Monoclinic CuHgGaTe3 from first principles

CuHgGaTe3 was derived from CuHgInTe3 (Cm; itself a constructed crystal) by replacing In by Ga.

How was it computed?
Structure relaxed by r2SCAN in our DFT code. Also run on that structure: the hybrid HSE06 (our DFT code).

Computing times, on virtual CPUs of a shared AMD EPYC server
Method | k-points | One run
r2SCAN (our DFT code) | 6×5×6 | 90 s on 1 CPU
SCAN+rVV10 (VASP) | 6×5×6 | not given
HSE06 (our DFT code) | 4×3×4 | 51 s on 2 CPUs
B3PW91 (VASP) | 4×3×4 | not given
One run is the wall time to compute the 6-atom cell from scratch, at fixed geometry with those k-points, plus any analysis of its bands, orbitals and charges, which differs between methods.

Spin-orbit coupling is left out of the properties listed below, though the crystal holds Hg and Te. For the thermal conductivity, force constants were fitted to randomly displaced supercells, with k-meshes of their own, for the phonons' Boltzmann equation with three-phonon, four-phonon and isotope scattering. The crystal is perfect, ordered and at its 0 K volume, and conduction and scattering by electrons are left out. With r2SCAN or PBEsol, half of about 90 measured crystals came within a fifth and nine in ten within a factor of 2, not counting the softest and most anharmonic, for which no value is given. Where a gap was too narrow for Born charges, long-range dipole forces are left out, which in tests changed a value by up to about 10%. A learned potential lacks long-range dipole forces, and is typically 10 to 25% from DFT.

Where are the atoms?
data_CuHgGaTe3
_symmetry_space_group_name_H-M 'Cm'
_symmetry_Int_Tables_number 8
_cell_length_a 14.528
_cell_length_b 4.374
_cell_length_c 6.239
_cell_angle_alpha 90
_cell_angle_beta 115.39
_cell_angle_gamma 90
loop_
_atom_site_label
_atom_site_fract_x
_atom_site_fract_y
_atom_site_fract_z
Cu1 0.0028 0 0.0026
Ga1 0.6627 0 0.6383
Te1 0.1534 0 0.8848
Te2 0.508 0 0.2201
Te3 0.8382 0 0.6114
Hg1 0.337 0 0.3198

What is known of its stability?
At 0 K, r2SCAN finds no imaginary vibration at the zone centre.

What does the calculation predict?
Property | r2SCAN | HSE06
Band gap (eV) | 0.00 | 0.50
Formation energy (eV/atom) | −0.283 | n/a
Volume per atom (Å³) | 29.85 | n/a
Mean lattice thermal conductivity at 300 K (W/(m K)) | 2.35 | n/a

It has no band gap in r2SCAN. Local-orbital vdW-DF-cx in the program SIESTA disagrees on the formation energy, giving −0.144 eV/atom. The hybrid B3PW91 in the program VASP disagrees on the band gap, giving 0.75 eV.